Relaxed point defects in TcMn2V3 (Cmmm)

Each is one defect in a periodic cell, named by the atoms that it adds and removes. Nearby atoms may have rearranged, and its site needn't be the most stable one. Unless it was free, the lattice is the bulk crystal's, which may come from another functional.

One V vacancy (Mn24Tc12V35, net moment 6.8 μB), relaxed in r2SCAN:
71
Lattice="6.3229 -6.33 -6.0471 -6.3229 -6.33 -6.0471 -6.3229 6.33 -6.0471" pbc="T T T"
Tc -6.288 -6.33 -15.137
Mn -8.429 -4.199 -15.117
Mn -4.215 -4.22 -15.141
V -2.109 -8.435 -13.61
V -4.215 -6.33 -13.617
V -6.322 -4.225 -13.61
V -2.109 -4.225 -13.61
V -8.432 -2.105 -13.602
V -4.215 -2.105 -13.609
Mn -2.106 -10.529 -12.095
Mn -0.004 -8.462 -12.095
Tc -6.319 -6.33 -12.093
Tc -2.111 -6.33 -12.093
Mn -8.426 -4.198 -12.095
Mn -4.215 -4.193 -12.096
Mn -0.004 -4.198 -12.095
Mn -6.325 -2.131 -12.095
Mn -2.106 -2.131 -12.095
Tc -12.611 0 -12.075
Tc -8.466 0 -12.075
V 0.008 -10.583 -10.582
V -2.103 -8.443 -10.582
V -4.215 -6.33 -10.582
V 0.002 -6.33 -10.582
V -6.327 -4.217 -10.582
V -2.103 -4.217 -10.582
V -8.438 -2.077 -10.582
V -4.215 -2.107 -10.582
V 0.008 -2.077 -10.582
V -6.329 0 -10.582
V -2.101 0 -10.582
Mn -0.004 -8.462 -9.07
Tc -6.319 -6.33 -9.072
Tc -2.111 -6.33 -9.072
Tc 2.108 -6.33 -9.073
Mn -8.426 -4.198 -9.07
Mn -4.215 -4.193 -9.069
Mn -0.004 -4.198 -9.07
Mn -6.325 -2.131 -9.07
Mn -2.106 -2.131 -9.07
Mn 2.108 -2.11 -9.094
Tc -8.466 0 -9.09
Tc -4.215 0 -9.072
Mn -6.325 2.131 -9.07
V -6.322 -4.225 -7.554
V -2.109 -4.225 -7.554
V 2.108 -4.225 -7.562
V -4.215 -2.105 -7.556
V 0.001 -2.105 -7.563
V -6.343 0 -7.568
V -2.088 0 -7.568
V -4.215 2.105 -7.556
V -6.322 4.225 -7.554
V -4.215 -6.33 -7.548
V -0.02 -6.33 -7.549
V 4.235 -6.33 -7.549
Tc 2.108 -6.33 -6.046
Mn -4.215 -4.22 -6.023
Mn -0.002 -4.199 -6.048
Mn -2.103 -2.132 -6.048
Mn 2.108 -2.137 -6.049
Tc -4.215 0 -6.045
Mn -4.215 4.22 -6.023
V -2.115 -4.253 -4.535
V 2.108 -4.223 -4.535
V -4.215 -2.115 -4.535
V -0.005 -2.113 -4.535
V -2.109 0 -4.535
V -4.215 2.115 -4.535
Mn -2.103 -2.132 -3.022
Mn 2.108 -2.137 -3.022

One Tc vacancy (Mn24Tc11V36, net moment 2.1 μB), relaxed in r2SCAN:
71
Lattice="6.3229 -6.33 -6.0471 -6.3229 -6.33 -6.0471 -6.3229 6.33 -6.0471" pbc="T T T"
Mn -8.428 -4.2 -15.128
Mn -4.218 -4.2 -15.128
V -2.109 -8.44 -13.606
V -4.217 -6.33 -13.605
V -6.323 -4.219 -13.606
V -2.109 -4.22 -13.606
V -8.428 -2.111 -13.605
V -4.218 -2.111 -13.605
Mn -2.118 -10.518 -12.094
Tc -2.106 -6.33 -12.094
Mn -8.423 -4.205 -12.094
Mn -4.222 -4.205 -12.094
Mn -6.323 -2.132 -12.094
Mn -2.118 -2.142 -12.094
V 0 -10.577 -10.607
V -2.109 -8.44 -10.582
V -4.217 -6.33 -10.583
V 0 -6.33 -10.583
V -6.323 -4.219 -10.583
V -2.109 -4.22 -10.582
V -8.428 -2.111 -10.583
V -4.218 -2.111 -10.583
V 0 -2.083 -10.607
V -10.556 0 -10.602
V -6.323 0 -10.584
V -2.09 0 -10.602
Mn 0 -8.468 -9.082
Tc -2.117 -6.33 -9.064
Tc 2.117 -6.33 -9.064
Mn -8.428 -4.2 -9.06
Mn -4.218 -4.2 -9.06
Mn 0 -4.192 -9.082
Mn -6.323 -2.138 -9.059
Mn -2.105 -2.13 -9.081
Mn 2.105 -2.13 -9.081
Tc -8.44 0 -9.077
Tc -4.206 0 -9.077
Tc 0 0 -9.102
Mn -6.323 2.138 -9.059
V 0 -6.33 -7.557
V -2.105 -4.219 -7.558
V 2.105 -4.219 -7.558
V -4.214 -2.11 -7.559
V 0 -2.111 -7.559
V -6.323 0 -7.558
V -2.106 0 -7.558
V -4.214 2.11 -7.559
V -4.233 -6.33 -7.539
V 4.233 -6.33 -7.539
V -6.323 -4.247 -7.534
V -6.323 4.247 -7.534
Tc -2.116 -6.33 -6.047
Tc 2.116 -6.33 -6.047
Mn -4.205 -4.188 -6.047
Mn 0 -4.198 -6.047
Mn -6.323 -2.14 -6.047
Mn -2.1 -2.125 -6.047
Mn 2.1 -2.125 -6.047
Tc -4.217 0 -6.047
Tc 0 0 -6.047
Mn -6.323 2.14 -6.047
Mn -4.205 4.188 -6.047
V -2.105 -4.219 -4.536
V 2.105 -4.219 -4.536
V -4.214 -2.11 -4.535
V 0 -2.111 -4.536
V -2.106 0 -4.536
V -4.214 2.11 -4.535
Mn -2.105 -2.13 -3.013
Mn 2.105 -2.13 -3.013
Tc 0 0 -2.992

One Mn vacancy (Mn23Tc12V36, net moment 2.1 μB), relaxed in r2SCAN:
71
Lattice="6.3229 -6.33 -6.0471 -6.3229 -6.33 -6.0471 -6.3229 6.33 -6.0471" pbc="T T T"
Tc -6.323 -6.32 -15.126
Mn -8.428 -4.196 -15.124
Mn -4.217 -4.196 -15.124
V -2.073 -8.441 -13.59
V -4.215 -6.333 -13.61
V -6.323 -4.218 -13.605
V -2.104 -4.219 -13.61
V -8.429 -2.11 -13.606
V -4.216 -2.11 -13.606
Tc -2.101 -6.333 -12.094
Mn -8.43 -4.195 -12.094
Mn -4.216 -4.195 -12.094
Mn -6.323 -2.133 -12.094
Mn -2.104 -2.13 -12.094
Tc -8.424 -0.007 -12.094
Tc -4.221 -0.007 -12.094
V 0 -10.516 -10.597
V -2.073 -8.441 -10.598
V 0 -6.36 -10.6
V -4.215 -6.333 -10.578
V -6.323 -4.218 -10.583
V -2.104 -4.219 -10.578
V -8.429 -2.11 -10.582
V -4.216 -2.11 -10.582
V 0 -2.102 -10.583
V -10.535 0.002 -10.585
V -6.323 -0.003 -10.581
V -2.111 0.002 -10.585
Tc -6.323 -6.32 -9.063
Tc -2.103 -6.335 -9.074
Tc 2.103 -6.335 -9.074
Mn -8.428 -4.196 -9.064
Mn -4.217 -4.196 -9.064
Mn 0 -4.202 -9.078
Mn -6.323 -2.133 -9.11
Mn -2.113 -2.13 -9.061
Mn 2.113 -2.13 -9.061
Tc -8.426 -0.005 -9.067
Tc -4.22 -0.005 -9.067
Mn -6.323 2.128 -9.063
Mn 0 -8.463 -9.032
V -4.212 -6.328 -7.557
V 0 -6.333 -7.561
V 4.212 -6.328 -7.557
V -2.108 -4.223 -7.558
V 2.108 -4.223 -7.558
V 0 -2.112 -7.558
V -2.108 -0.003 -7.563
V -4.219 2.111 -7.563
V -6.323 4.228 -7.559
V -6.323 -4.186 -7.544
V -4.25 -2.111 -7.543
V -6.323 -0.03 -7.541
Tc -6.323 -6.308 -6.047
Mn -4.191 -4.216 -6.047
Mn 0 -4.196 -6.047
Mn 4.191 -4.216 -6.047
Mn -2.118 -2.133 -6.047
Mn 2.118 -2.133 -6.047
Tc -4.222 -0.003 -6.047
Tc 0 -0.004 -6.047
Mn -6.323 2.13 -6.047
Mn -4.218 4.2 -6.047
V -4.25 -2.111 -4.551
V -2.108 -4.223 -4.536
V 2.108 -4.223 -4.536
V 0 -2.112 -4.536
V -2.108 -0.003 -4.531
V -4.219 2.111 -4.531
Mn -2.113 -2.13 -3.033
Mn 2.113 -2.13 -3.033
